Relaxed structures from a DFT study of an O vacancy in amorphous In-Zn oxide (In:Zn = 1:2)

They can include metastable forms and reference structures, such as a clean host or a free molecule. Learned potentials proposed many of the starting structures, and made any amorphous part.

A periodic cell (In24O83Zn48, charge +2), relaxed in r2SCAN:
155
Lattice="12.6061 0 0 0 12.6061 0 0 0 12.6061" pbc="T T T"
O 4.986 4.443 0.086
Zn 2.385 7.292 0.1
Zn 4.938 8.259 0.22
Zn 4.377 12.347 0.309
In 8.055 10.077 0.355
Zn 1.314 11.912 0.414
O 10.28 10.195 0.504
Zn 11.931 6.684 0.748
Zn 8.495 3.335 0.839
O 9.26 5.076 0.76
O 6.089 9.646 0.768
In 11.837 1.527 0.929
O 12.414 4.758 0.871
O 4.257 1.654 1.121
Zn 2.568 2.622 1.198
Zn 8.701 0.537 1.523
O 3.965 6.985 1.494
O 1.046 7.168 1.491
O 1.204 1.195 1.629
In 8.551 6.89 1.607
O 0.78 10.599 1.743
O 7.431 2.071 1.786
O 10.422 2.792 1.936
In 4.965 5.16 2.037
Zn 11.432 10.96 2.018
O 7.867 11.427 1.994
O 10.648 0.162 2.104
Zn 1.323 5.217 2.117
O 4.182 11.743 2.193
O 10.653 6.79 2.303
Zn 5.866 10.732 2.345
O 2.877 4.184 2.38
Zn 1.05 8.819 2.414
O 6.735 6.35 2.491
In 10.917 4.682 2.58
Zn 2.468 11.161 2.804
Zn 4.447 0.996 2.925
O 8.531 8.436 3.059
Zn 3.501 7.483 3.3
Zn 8.819 10.364 3.341
Zn 10.64 1.529 3.545
Zn 1.314 1.114 3.591
O 5.289 3.867 3.639
O 2.816 9.345 3.555
O 10.812 10.067 3.634
O 0.119 4.885 3.666
Zn 10.91 8.095 3.728
In 6.889 2.441 3.81
In 6.829 7.857 4.07
O 6.135 10.02 4.114
O 3.073 1.734 4.207
O 0.308 8.23 4.152
O 5.705 0.776 4.392
O 8.941 1.733 4.424
O 1.358 11.763 4.362
O 12.319 1.782 4.482
O 2.715 6.108 4.542
In 3.296 3.921 4.599
Zn 0.791 6.449 4.711
O 4.899 7.682 4.754
O 10.253 4.525 4.851
Zn 4.34 9.643 4.997
In 1.359 9.761 5.195
O 8.733 10.842 5.223
Zn 6.32 11.645 5.245
Zn 9.122 0.164 5.484
In 12.34 3.719 5.458
O 7.243 3.375 5.679
Zn 9.553 6.175 5.733
O 10.531 7.913 5.725
Zn 0.147 0.047 5.784
Zn 9.218 3.199 5.823
O 7.647 6.743 5.847
In 10.628 10.148 5.797
In 3.792 0.693 5.916
O 1.756 3.578 6.113
O 4.436 11.312 6.071
In 3.745 6.819 6.322
O 10.89 12.584 6.322
O 4.342 4.665 6.444
O 0.134 5.757 6.438
O 2.799 8.822 6.372
In 6.391 5.115 6.473
O 7.457 0.003 6.586
O 12.546 10.338 6.617
O 1.834 0.467 6.816
Zn 11.608 7.133 7.195
Zn 8.14 10.883 7.207
In 6.975 1.849 7.325
O 6.56 9.878 7.348
O 4.841 1.703 7.43
Zn 6.991 8.063 7.411
O 11.969 2.789 7.451
O 5.542 6.827 7.649
Zn 1.307 2.163 7.689
O 9.108 2.489 7.659
O 10.131 5.736 7.68
Zn 10.647 1.205 7.851
In 1.457 5.006 7.889
O 9.916 10.272 7.858
Zn 4.819 10.46 7.887
O 2.686 6.67 8.195
Zn 2.073 8.643 8.207
O 6.589 3.902 8.255
In 4.466 3.557 8.496
Zn 11.016 4.135 8.536
Zn 2.238 12.105 8.466
O 0.041 7.993 8.621
In 12.032 10.044 8.668
O 2.408 3.432 8.835
Zn 8.917 6.417 8.861
O 8.129 8.134 9.12
O 3.931 9.052 9.076
O 1.46 10.417 9.163
O 4.095 11.765 9.181
O 1.475 0.996 9.46
O 7.17 1.29 9.458
O 12.572 4.965 9.51
In 4.474 7.098 9.491
Zn 9.058 9.773 9.525
O 10.823 0.487 9.718
In 7.965 3.333 9.7
Zn 5.223 0.607 9.764
O 4.597 5.094 10.018
O 9.959 3.775 10.219
Zn 0.177 6.83 10.176
O 4.551 2.323 10.396
O 8.061 5.679 10.428
O 10.913 9.84 10.413
Zn 0.013 0.805 10.543
Zn 2.642 2.105 10.457
In 3.142 10.333 10.607
Zn 10.229 2 10.916
Zn 7.49 7.62 10.899
Zn 7.655 0.167 11
O 8.363 10.917 10.986
Zn 6.205 5.205 11.311
O 1.729 6.056 11.34
O 5.69 7.215 11.293
In 0.409 4.268 11.51
Zn 3.373 4.767 11.486
Zn 9.738 5.359 11.491
O 11.228 6.839 11.533
In 10.421 11.647 11.47
O 12.013 2.433 11.644
O 7.353 3.383 11.729
O 5.883 0.272 11.798
Zn 10.539 8.62 11.932
O 2.812 11.928 11.896
O 2.207 3.269 11.966
O 3.243 8.803 11.971
O 9.234 0.789 12.13
O 12.238 12.41 12.188
In 5.626 2.362 12.329
O 8.621 8.06 12.414

A periodic cell (In24O83Zn48, charge +2), relaxed in HSE06:
155
Lattice="12.6061 0 0 0 12.6061 0 0 0 12.6061" pbc="T T T"
O 4.983 4.45 0.075
Zn 2.381 7.312 0.108
Zn 4.934 8.267 0.2
Zn 4.356 12.355 0.301
In 8.06 10.081 0.35
Zn 1.29 11.875 0.385
O 10.276 10.205 0.492
Zn 8.439 3.352 0.835
O 9.237 5.071 0.769
Zn 11.931 6.675 0.759
O 6.103 9.641 0.756
In 11.853 1.527 0.942
O 12.425 4.763 0.877
O 4.264 1.664 1.102
Zn 2.571 2.628 1.19
Zn 8.717 0.531 1.542
O 3.976 6.979 1.496
O 1.044 7.182 1.495
O 1.206 1.212 1.638
In 8.549 6.885 1.614
O 0.78 10.601 1.749
O 7.475 2.074 1.832
O 10.48 2.803 1.96
In 4.965 5.154 2.024
Zn 11.421 10.963 2.026
O 7.884 11.409 1.988
O 10.666 0.175 2.112
Zn 1.326 5.23 2.132
O 4.184 11.749 2.187
O 10.643 6.77 2.311
Zn 5.867 10.722 2.334
O 2.879 4.188 2.381
Zn 1.051 8.825 2.431
O 6.736 6.339 2.486
In 10.935 4.681 2.595
Zn 2.471 11.158 2.809
Zn 4.449 1.004 2.913
O 8.516 8.407 3.072
Zn 3.511 7.489 3.3
Zn 8.805 10.333 3.354
Zn 1.321 1.13 3.596
Zn 10.651 1.551 3.551
O 5.291 3.86 3.615
O 2.818 9.347 3.56
O 10.809 10.046 3.633
O 0.12 4.897 3.677
Zn 10.924 8.081 3.735
In 6.897 2.444 3.823
In 6.823 7.829 4.067
O 6.145 10.018 4.108
O 3.086 1.736 4.215
O 0.321 8.232 4.167
O 5.714 0.789 4.372
O 8.954 1.726 4.44
O 1.359 11.756 4.372
O 12.332 1.792 4.5
O 2.731 6.109 4.542
In 3.311 3.925 4.591
Zn 0.81 6.45 4.731
O 4.908 7.687 4.757
O 10.269 4.519 4.868
Zn 4.349 9.648 4.989
In 1.361 9.765 5.199
O 8.761 10.842 5.226
Zn 6.309 11.665 5.225
Zn 9.145 0.161 5.505
In 12.352 3.728 5.462
O 7.242 3.375 5.681
O 10.536 7.899 5.727
Zn 0.151 0.06 5.777
Zn 9.218 3.189 5.822
Zn 9.553 6.168 5.75
O 7.638 6.724 5.848
In 10.631 10.122 5.795
In 3.791 0.696 5.915
O 1.765 3.598 6.095
O 4.438 11.325 6.062
In 3.753 6.818 6.311
O 10.908 12.587 6.346
O 4.36 4.672 6.427
O 2.797 8.819 6.362
In 6.396 5.108 6.479
O 0.143 5.755 6.453
O 7.458 0.005 6.571
O 12.535 10.295 6.617
O 1.846 0.474 6.816
Zn 11.61 7.123 7.205
Zn 8.134 10.876 7.178
In 6.979 1.84 7.318
O 4.853 1.72 7.398
O 11.972 2.81 7.449
Zn 6.986 8.062 7.427
O 6.562 9.875 7.377
O 5.539 6.823 7.643
Zn 1.307 2.17 7.673
O 9.094 2.48 7.663
O 10.131 5.742 7.702
O 9.917 10.257 7.849
Zn 10.648 1.214 7.861
In 1.46 5.007 7.888
Zn 4.817 10.461 7.886
O 2.692 6.659 8.17
Zn 2.07 8.637 8.195
O 6.594 3.902 8.257
In 4.475 3.557 8.475
Zn 2.221 12.116 8.48
Zn 11.024 4.143 8.554
O 0.041 7.985 8.636
In 12.028 10.024 8.662
O 2.423 3.437 8.798
Zn 8.909 6.41 8.883
O 8.133 8.131 9.133
O 3.913 9.039 9.077
O 1.444 10.417 9.159
O 4.082 11.757 9.178
O 7.166 1.281 9.447
O 1.455 1.011 9.458
O 12.591 4.952 9.531
In 4.474 7.093 9.466
Zn 9.058 9.78 9.519
O 10.813 0.501 9.732
In 7.958 3.306 9.692
Zn 5.219 0.594 9.761
O 4.584 5.095 9.995
O 9.933 3.767 10.222
Zn 0.165 6.82 10.192
Zn 2.627 2.137 10.424
O 4.539 2.32 10.358
O 8.052 5.681 10.447
O 10.914 9.861 10.405
Zn 12.603 0.824 10.546
In 3.126 10.321 10.591
Zn 10.232 2.003 10.942
Zn 7.486 7.622 10.911
Zn 7.647 0.17 11.012
O 8.364 10.917 10.991
Zn 6.188 5.209 11.285
O 5.675 7.223 11.261
O 1.728 6.059 11.358
In 0.416 4.27 11.531
Zn 3.366 4.787 11.476
Zn 9.721 5.351 11.506
O 11.221 6.847 11.549
In 10.415 11.655 11.473
O 12.01 2.447 11.668
O 7.324 3.36 11.71
O 5.863 0.286 11.779
Zn 10.524 8.633 11.914
O 2.803 11.892 11.891
O 2.21 3.275 11.951
O 3.235 8.818 11.971
O 9.226 0.782 12.135
O 12.225 12.421 12.187
In 5.578 2.371 12.272
O 8.614 8.062 12.432

A periodic cell (In24O83Zn48, charge +2), relaxed in r2SCAN:
155
Lattice="12.6061 0 0 0 12.6061 0 0 0 12.6061" pbc="T T T"
In 6.036 2.289 0.096
Zn 4.847 8.287 0.178
In 8.023 10.029 0.332
Zn 4.274 12.517 0.276
O 12.452 8.335 0.366
O 9.736 5.154 0.49
Zn 11.664 6.562 0.484
O 10.183 10.334 0.476
Zn 1.206 11.979 0.473
Zn 8.544 3.708 0.898
O 12.594 4.912 0.947
In 11.826 1.618 0.961
O 6.071 9.55 1.018
O 4.304 1.772 1.148
Zn 2.582 2.708 1.205
O 7.14 5.435 1.174
In 8.691 6.841 1.381
Zn 8.786 0.559 1.508
O 1.212 1.306 1.653
O 7.558 2.191 1.713
O 1.897 7.198 1.722
In 5.102 5.111 1.791
O 0.765 10.727 1.863
O 7.87 11.476 1.945
O 4.842 7.197 1.998
Zn 11.333 10.974 1.989
O 10.517 2.87 2.081
Zn 1.48 5.361 2.125
Zn 0.686 8.748 2.072
O 4.1 11.877 2.093
O 10.688 0.23 2.176
Zn 5.904 11.167 2.239
O 3.064 4.288 2.279
O 10.631 6.732 2.389
In 11.124 4.718 2.638
O 8.182 8.34 2.771
Zn 2.502 11.087 2.769
Zn 4.37 1.078 2.955
Zn 3.208 7.593 3.066
In 6.176 8.348 3.182
Zn 8.704 10.215 3.308
O 5.532 3.95 3.447
O 10.715 9.939 3.542
Zn 1.305 1.172 3.592
Zn 10.707 1.585 3.64
Zn 11.063 8.018 3.717
O 3.042 9.441 3.657
In 6.997 2.45 3.774
O 0.318 4.835 3.757
O 0.44 8.228 4.027
O 6.029 10.303 3.966
O 5.815 0.781 4.153
O 3.053 1.948 4.262
O 8.962 1.725 4.437
In 3.628 4.054 4.381
O 1.623 11.932 4.448
O 2.869 6.187 4.472
O 12.392 1.85 4.604
Zn 0.929 6.467 4.741
O 10.307 4.489 4.919
O 5.391 7.861 5.105
Zn 4.421 9.701 5.126
In 1.428 9.801 5.09
O 8.716 10.759 5.171
Zn 6.21 11.784 5.266
Zn 9.071 0.088 5.424
In 12.287 3.783 5.563
O 7.192 3.354 5.682
O 10.651 7.822 5.657
In 10.587 10.033 5.735
Zn 9.63 6.116 5.82
Zn 0.053 12.59 5.83
In 3.442 0.599 5.88
Zn 9.168 3.189 5.854
O 4.404 11.401 6.139
O 4.35 4.682 6.25
In 3.816 6.916 6.237
O 10.798 0.013 6.332
O 2.847 8.947 6.35
O 0.38 5.631 6.462
O 7.879 6.493 6.545
O 12.533 10.402 6.461
In 6.379 5.059 6.627
O 7.457 12.557 6.574
O 1.617 0.463 6.933
Zn 6.686 8.066 6.912
Zn 11.736 7.031 7.14
Zn 8.087 10.757 7.15
O 4.742 1.578 7.202
In 6.861 1.783 7.282
O 6.436 9.881 7.258
O 11.786 2.779 7.398
O 2.168 3.419 7.375
O 8.929 2.483 7.661
O 5.442 6.763 7.706
O 10.286 5.811 7.783
O 9.895 10.198 7.789
Zn 10.434 1.195 7.867
Zn 0.932 2.075 7.898
O 2.65 6.916 8.026
Zn 4.782 10.487 7.973
In 4.137 3.336 8.171
Zn 2.094 8.79 8.175
O 6.278 3.75 8.285
In 1.621 5.192 8.269
Zn 8.702 6.579 8.515
O 0.031 8.053 8.505
Zn 11.001 4.164 8.558
In 11.985 10.069 8.569
Zn 2.149 12.173 8.56
O 8.003 8.233 9.114
O 3.921 9.057 9.206
O 1.408 10.461 9.175
O 4.015 11.814 9.256
O 7.048 1.278 9.441
O 1.341 1.104 9.538
O 0.007 4.817 9.519
O 3.573 4.964 9.503
In 4.343 6.973 9.482
In 7.826 3.395 9.614
Zn 9.068 9.714 9.551
O 10.677 0.622 9.747
Zn 5.182 0.69 9.784
O 4.147 2.289 10.12
O 9.848 3.755 10.075
Zn 12.511 6.897 10.064
O 7.885 5.64 10.228
O 10.917 9.977 10.353
Zn 12.412 1.041 10.569
In 3.09 10.385 10.64
Zn 7.353 7.616 10.783
Zn 7.618 0.144 10.921
Zn 2.606 1.439 10.953
O 8.291 10.928 10.968
Zn 10.041 2.141 11.053
Zn 3.717 4.021 11.139
Zn 9.669 5.431 11.135
O 1.404 6.303 11.189
O 10.959 6.864 11.205
O 5.526 7.087 11.287
In 10.36 11.723 11.434
In 0.508 4.367 11.558
O 11.876 2.624 11.723
O 7.552 3.315 11.723
O 5.835 0.362 11.812
Zn 6.619 5.278 11.795
O 2.669 12.204 11.826
O 2.156 3.126 11.944
Zn 10.818 8.774 11.949
O 9.158 0.788 12.139
O 3.144 9.036 12.187
O 12.181 12.537 12.193
O 8.545 8.09 12.283
Zn 1.755 7.706 12.413
O 5.054 4.252 12.47

A periodic cell (In24O83Zn48, charge +2), relaxed in HSE06:
155
Lattice="12.6061 0 0 0 12.6061 0 0 0 12.6061" pbc="T T T"
In 6.015 2.287 0.104
Zn 4.865 8.295 0.163
O 12.493 8.371 0.347
In 8.036 10.038 0.32
Zn 4.255 12.52 0.275
Zn 1.197 11.96 0.44
O 9.714 5.128 0.531
Zn 11.716 6.605 0.481
O 10.189 10.345 0.463
Zn 8.466 3.732 0.895
O 0.001 4.934 0.928
In 11.845 1.609 0.968
O 6.095 9.543 1.006
O 4.299 1.765 1.153
Zn 2.584 2.71 1.203
O 7.129 5.456 1.173
In 8.693 6.845 1.384
Zn 8.792 0.556 1.509
O 1.214 1.317 1.67
O 7.542 2.192 1.719
O 1.907 7.198 1.721
In 5.106 5.117 1.801
O 0.772 10.732 1.845
O 7.881 11.459 1.937
O 4.851 7.196 2.011
Zn 11.332 10.98 1.996
O 10.574 2.862 2.094
Zn 1.482 5.363 2.137
Zn 0.716 8.758 2.07
O 4.101 11.867 2.089
O 10.694 0.237 2.175
Zn 5.905 11.138 2.232
O 3.066 4.286 2.295
O 10.644 6.747 2.355
In 11.124 4.731 2.564
O 8.173 8.298 2.807
Zn 2.492 11.095 2.782
Zn 4.363 1.059 2.958
Zn 3.21 7.588 3.074
In 6.177 8.339 3.188
Zn 8.699 10.192 3.311
O 5.542 3.946 3.436
O 10.713 9.929 3.541
Zn 1.304 1.182 3.612
Zn 10.712 1.598 3.64
O 0.274 4.856 3.742
Zn 11.068 8.01 3.713
O 3.021 9.442 3.656
In 6.994 2.434 3.781
O 0.442 8.223 4.023
O 6.027 10.287 3.964
O 5.812 0.783 4.152
O 3.068 1.939 4.287
O 8.957 1.712 4.429
In 3.652 4.046 4.374
O 1.55 11.905 4.435
O 2.866 6.173 4.476
O 12.395 1.876 4.613
Zn 0.927 6.456 4.742
O 10.277 4.491 4.93
O 5.367 7.857 5.093
Zn 4.401 9.705 5.114
In 1.411 9.793 5.086
O 8.736 10.757 5.171
Zn 6.203 11.784 5.262
Zn 9.088 0.087 5.446
In 12.235 3.8 5.541
O 7.173 3.335 5.685
O 10.654 7.81 5.652
In 10.583 10.004 5.733
Zn 9.147 3.178 5.843
Zn 9.615 6.119 5.829
Zn 0.062 12.578 5.821
In 3.481 0.638 5.92
O 4.391 11.415 6.125
O 4.361 4.677 6.232
In 3.807 6.905 6.228
O 10.816 0.03 6.345
O 2.826 8.933 6.334
O 0.377 5.609 6.46
O 7.858 6.477 6.545
O 12.517 10.371 6.46
In 6.375 5.043 6.625
O 7.458 12.559 6.57
O 1.643 0.466 6.919
Zn 6.651 8.056 6.865
Zn 11.734 7.011 7.145
Zn 8.085 10.747 7.127
O 4.77 1.594 7.235
O 6.434 9.871 7.244
In 6.883 1.777 7.299
O 11.8 2.804 7.396
O 2.211 3.418 7.433
O 8.928 2.487 7.662
O 5.426 6.755 7.687
O 10.274 5.819 7.792
O 9.903 10.189 7.779
Zn 10.446 1.213 7.871
Zn 0.945 2.08 7.875
O 2.649 6.895 8.01
Zn 4.788 10.486 7.967
In 4.165 3.35 8.203
Zn 2.09 8.772 8.163
O 6.296 3.763 8.292
In 1.622 5.184 8.265
Zn 8.677 6.582 8.516
O 0.025 8.04 8.512
Zn 10.998 4.175 8.568
In 11.984 10.045 8.559
Zn 2.137 12.17 8.559
O 8.017 8.242 9.133
O 3.908 9.048 9.191
O 1.401 10.455 9.165
O 4.016 11.807 9.252
O 7.052 1.285 9.447
O 1.331 1.103 9.528
O 0.02 4.82 9.522
O 3.597 4.982 9.516
In 4.353 6.979 9.462
Zn 9.08 9.723 9.55
In 7.824 3.399 9.628
O 10.677 0.631 9.756
Zn 5.182 0.695 9.79
O 4.154 2.297 10.132
O 9.835 3.756 10.087
Zn 12.499 6.883 10.078
O 7.892 5.642 10.248
O 10.93 10.005 10.343
Zn 12.41 1.043 10.569
In 3.085 10.38 10.613
Zn 7.367 7.619 10.792
Zn 7.616 0.157 10.938
Zn 2.6 1.448 10.931
O 8.299 10.938 10.973
Zn 10.062 2.143 11.059
Zn 3.712 4.03 11.15
Zn 9.665 5.426 11.174
O 1.391 6.295 11.206
O 10.954 6.87 11.236
O 5.527 7.089 11.265
In 10.357 11.737 11.432
In 0.513 4.364 11.557
O 11.89 2.624 11.737
O 7.506 3.317 11.719
O 5.83 0.372 11.82
Zn 6.588 5.289 11.793
O 2.669 12.196 11.806
O 2.153 3.128 11.941
Zn 10.86 8.808 11.942
O 9.159 0.793 12.14
O 3.166 9.038 12.15
O 12.174 12.544 12.191
O 8.532 8.093 12.31
Zn 1.782 7.708 12.409
O 5.04 4.254 12.498

A periodic cell (In24O83Zn48, charge +2), relaxed in r2SCAN:
155
Lattice="12.6061 0 0 0 12.6061 0 0 0 12.6061" pbc="T T T"
O 5.064 4.531 0.131
O 12.554 8.309 0.24
Zn 4.635 11.746 0.209
Zn 4.901 8.316 0.335
In 7.938 9.986 0.398
Zn 1.289 11.9 0.407
O 10.166 10.278 0.506
Zn 11.685 6.624 0.553
O 5.761 10.029 0.6
O 12.482 4.909 0.816
O 9.164 5.12 0.828
In 11.851 1.535 0.886
Zn 8.557 3.307 0.9
Zn 2.564 2.569 1.221
O 4.409 2.087 1.428
Zn 8.718 0.5 1.466
O 1.202 1.201 1.655
In 8.604 6.938 1.702
O 1.944 7.121 1.718
O 7.453 2.035 1.814
O 0.754 10.657 1.821
O 10.464 2.84 1.908
Zn 0.753 8.716 2.003
Zn 11.374 10.967 1.96
O 7.758 11.491 1.98
O 10.655 0.192 2.085
In 4.744 5.001 2.074
Zn 1.333 5.295 2.083
O 4.994 7.176 2.202
O 4.128 11.824 2.165
O 10.649 6.821 2.321
O 7.905 8.78 2.413
Zn 5.863 10.899 2.427
O 2.835 4.178 2.481
In 10.912 4.71 2.628
Zn 2.442 11.143 2.768
Zn 4.411 0.979 2.953
Zn 3.225 7.582 3.084
Zn 8.736 10.378 3.284
Zn 10.681 1.531 3.527
Zn 1.334 1.133 3.622
O 0.149 4.892 3.645
O 2.928 9.425 3.639
O 10.678 10.033 3.573
O 7.77 6.313 3.722
In 6.402 7.968 3.698
Zn 11.032 8.116 3.692
In 6.952 2.292 3.806
O 5.372 4.162 3.857
O 0.367 8.201 3.939
O 5.872 9.98 4.141
O 3.091 1.799 4.274
O 5.711 0.7 4.398
O 8.99 1.691 4.404
O 1.38 11.804 4.384
O 12.33 1.815 4.508
O 2.808 6.221 4.524
In 3.249 3.974 4.691
Zn 0.839 6.451 4.669
O 10.244 4.57 4.814
In 1.268 9.753 5.051
Zn 4.152 9.844 5.114
Zn 9.168 6.297 5.182
O 8.571 10.855 5.163
Zn 6.323 11.595 5.353
Zn 9.075 0.174 5.538
In 12.326 3.757 5.484
O 10.332 7.886 5.537
O 7.244 3.303 5.603
In 6.333 5.18 5.62
O 5.571 7.338 5.582
Zn 0.129 0.047 5.781
Zn 9.23 3.224 5.775
In 10.493 10.172 5.751
In 3.779 0.754 5.984
O 1.754 3.659 6.154
O 4.442 11.404 6.212
In 3.658 6.883 6.333
O 2.747 8.854 6.314
O 10.867 12.52 6.307
O 0.138 5.797 6.384
O 4.409 4.835 6.496
O 12.453 10.263 6.487
O 7.447 0.009 6.673
O 7.824 6.325 6.685
O 1.791 0.519 6.831
Zn 11.379 7.059 6.956
Zn 6.995 8.04 7.141
O 6.492 9.832 7.269
Zn 8.073 10.888 7.307
In 6.992 1.909 7.357
O 4.824 1.769 7.47
O 9.162 2.449 7.544
O 11.984 2.808 7.466
Zn 1.323 2.219 7.73
Zn 10.649 1.189 7.834
O 9.822 10.2 7.821
In 1.401 5.079 7.96
Zn 4.823 10.436 7.985
Zn 1.945 8.636 8.146
O 6.633 3.848 8.247
O 10.376 5.925 8.243
O 2.684 6.714 8.199
In 4.545 3.728 8.441
O 12.503 7.989 8.398
Zn 2.203 12.127 8.453
Zn 10.937 4.051 8.599
Zn 8.514 6.202 8.555
In 11.939 10.015 8.577
O 2.472 3.494 8.822
O 7.947 8.078 9.047
O 3.851 8.999 9.062
O 1.382 10.422 9.081
O 4.061 11.785 9.211
O 1.508 1.021 9.498
O 7.146 1.235 9.479
O 12.584 4.926 9.537
Zn 11.678 6.715 9.639
Zn 9.001 9.594 9.552
O 10.833 0.49 9.699
Zn 5.183 0.688 9.756
In 7.793 3.31 9.836
O 4.63 5.229 9.984
O 9.82 3.708 10.223
In 3.833 7.163 10.151
Zn 2.703 2.159 10.409
O 7.855 5.603 10.359
O 10.857 9.822 10.354
Zn 12.603 0.869 10.534
O 4.603 2.424 10.485
In 3.045 10.321 10.537
Zn 7.435 7.619 10.844
Zn 10.204 1.988 10.929
Zn 7.613 0.075 10.985
O 8.303 10.842 10.98
Zn 6.153 5.324 11.316
O 2.112 5.993 11.27
O 10.847 6.707 11.361
In 10.374 11.621 11.425
In 0.513 4.357 11.469
Zn 3.503 4.592 11.511
Zn 9.476 5.329 11.453
O 5.64 7.286 11.472
O 12.013 2.509 11.635
O 5.847 0.249 11.816
O 3.224 8.586 11.776
O 7.393 3.273 11.876
O 2.207 3.211 12.005
Zn 10.735 8.695 12.002
O 2.869 11.711 12.019
O 9.218 0.745 12.104
O 12.231 12.416 12.157
In 5.664 2.28 12.444
Zn 1.707 7.518 12.379
O 8.536 8.025 12.409

A periodic cell (In24O83Zn48, charge +2), relaxed in HSE06:
155
Lattice="12.6061 0 0 0 12.6061 0 0 0 12.6061" pbc="T T T"
O 5.051 4.548 0.128
Zn 4.625 11.728 0.201
Zn 4.909 8.328 0.292
O 12.581 8.28 0.258
In 7.958 9.967 0.407
Zn 1.272 11.854 0.372
O 10.185 10.267 0.488
Zn 11.643 6.621 0.556
O 5.775 10.024 0.596
O 12.496 4.934 0.803
O 9.139 5.124 0.828
In 11.873 1.538 0.9
Zn 8.51 3.331 0.908
Zn 2.569 2.577 1.213
O 4.418 2.098 1.408
Zn 8.733 0.491 1.476
O 1.207 1.223 1.666
In 8.586 6.929 1.715
O 1.966 7.122 1.724
O 0.763 10.653 1.817
O 7.509 2.035 1.868
O 10.518 2.855 1.929
Zn 0.781 8.714 2.014
Zn 11.374 10.972 1.972
O 7.782 11.467 1.969
O 10.675 0.205 2.088
In 4.739 4.999 2.069
Zn 1.334 5.303 2.089
O 5.002 7.164 2.208
O 4.136 11.827 2.16
O 10.627 6.801 2.331
Zn 5.871 10.889 2.419
O 2.839 4.184 2.479
O 7.914 8.762 2.452
In 10.923 4.713 2.654
Zn 2.449 11.144 2.774
Zn 4.425 0.989 2.937
Zn 3.24 7.577 3.092
Zn 8.733 10.363 3.303
Zn 10.693 1.554 3.526
Zn 1.345 1.149 3.627
O 2.927 9.425 3.641
O 10.682 10.023 3.577
O 0.15 4.903 3.651
O 7.749 6.305 3.729
In 6.393 7.965 3.696
Zn 11.039 8.107 3.695
In 7.003 2.26 3.837
O 5.352 4.187 3.853
O 0.371 8.2 3.944
O 5.882 9.979 4.138
O 3.112 1.8 4.279
O 5.733 0.702 4.368
O 9.021 1.68 4.441
O 1.373 11.796 4.386
O 12.343 1.826 4.522
O 2.811 6.221 4.531
In 3.261 3.98 4.684
Zn 0.848 6.451 4.686
O 10.256 4.567 4.824
In 1.27 9.753 5.044
Zn 4.16 9.844 5.109
Zn 9.153 6.294 5.185
O 8.604 10.853 5.181
Zn 6.307 11.62 5.35
In 12.341 3.766 5.486
O 10.334 7.868 5.538
Zn 9.111 0.168 5.579
O 7.244 3.314 5.598
In 6.328 5.187 5.581
O 5.558 7.346 5.57
Zn 0.136 0.068 5.77
Zn 9.23 3.227 5.788
In 10.499 10.141 5.752
In 3.778 0.762 5.986
O 1.763 3.678 6.132
O 4.436 11.417 6.197
In 3.661 6.877 6.327
O 2.743 8.845 6.297
O 10.897 12.514 6.346
O 0.142 5.792 6.398
O 4.428 4.846 6.49
O 12.445 10.211 6.476
O 7.45 0.016 6.665
O 7.8 6.316 6.683
O 1.804 0.529 6.827
Zn 11.377 7.047 6.97
Zn 6.984 8.034 7.154
O 6.488 9.827 7.284
Zn 8.069 10.876 7.276
O 4.837 1.785 7.436
In 7.003 1.907 7.369
O 11.989 2.835 7.464
O 9.16 2.445 7.552
Zn 1.323 2.226 7.714
Zn 10.653 1.197 7.85
O 9.824 10.187 7.814
In 1.393 5.079 7.965
Zn 4.816 10.438 7.979
Zn 1.935 8.631 8.123
O 2.676 6.705 8.175
O 6.635 3.819 8.273
O 10.367 5.922 8.258
In 4.552 3.731 8.415
O 12.493 7.985 8.413
Zn 2.19 12.139 8.46
Zn 10.93 4.052 8.619
Zn 8.499 6.198 8.555
In 11.94 10.003 8.557
O 2.48 3.501 8.787
O 3.828 8.987 9.047
O 7.956 8.079 9.058
O 1.37 10.424 9.066
O 4.051 11.778 9.206
O 1.489 1.033 9.493
O 7.147 1.223 9.483
O 12.59 4.925 9.557
Zn 9.013 9.601 9.554
O 10.824 0.512 9.72
Zn 11.663 6.701 9.651
Zn 5.186 0.673 9.759
In 7.783 3.293 9.856
O 4.605 5.227 9.956
In 3.809 7.158 10.131
O 9.798 3.708 10.24
O 10.881 9.872 10.339
Zn 2.687 2.186 10.38
O 7.832 5.594 10.36
Zn 12.591 0.883 10.54
O 4.588 2.415 10.462
In 3.029 10.306 10.507
Zn 7.412 7.617 10.84
Zn 7.604 0.069 11.005
Zn 10.207 1.999 10.957
O 8.313 10.836 10.996
Zn 6.118 5.336 11.289
O 2.111 5.996 11.254
O 10.812 6.762 11.369
O 5.6 7.288 11.423
In 10.365 11.641 11.43
In 0.515 4.356 11.481
Zn 3.496 4.604 11.502
Zn 9.449 5.36 11.458
O 12.014 2.516 11.659
O 3.216 8.588 11.748
O 5.825 0.251 11.806
O 7.361 3.24 11.88
O 2.205 3.218 11.99
Zn 10.866 8.759 11.976
O 2.862 11.662 12.006
O 9.212 0.741 12.111
O 12.223 12.424 12.161
In 5.615 2.281 12.396
Zn 1.734 7.502 12.391
O 8.421 7.992 12.456
